Relaxed point defects in Ti4TaN6 (C2/m)

Each is one defect in a periodic cell, named by the atoms that it adds and removes. Nearby atoms may have rearranged, and its site needn't be the most stable one. Unless it was free, the lattice is the bulk crystal's, which may come from another functional.

One interstitial He atom (HeN12Ta2Ti8), relaxed in r2SCAN with the lattice free:
23
Lattice="0.8452 -4.4837 4.878 -1.6904 0 -9.7561 3.5311 0 -9.78" pbc="T T T"
Ta 0.96 0 -17.007
N 1.792 -1.549 -15.838
Ti 2.685 -2.961 -14.585
N 0.907 0 -13.354
Ti 1.804 -1.423 -12.149
Ta -0.81 0 -12.138
N 2.637 -2.935 -10.96
N 0.014 -1.563 -10.966
N 2.729 0 -10.94
Ti 0.92 -2.981 -9.694
Ti 3.53 -1.523 -9.707
He 0.916 0 -9.695
N 1.826 -1.563 -8.423
N -0.888 0 -8.447
Ti 2.649 -3.06 -7.271
Ti 0.036 -1.424 -7.24
N 0.859 -2.921 -6.088
N 0.933 0 -6.037
Ti 1.765 -1.502 -4.816
N 0.049 -1.549 -3.551
N 2.671 -2.921 -3.545
Ti 0.881 -3.059 -2.362
N 0.894 -2.935 1.327
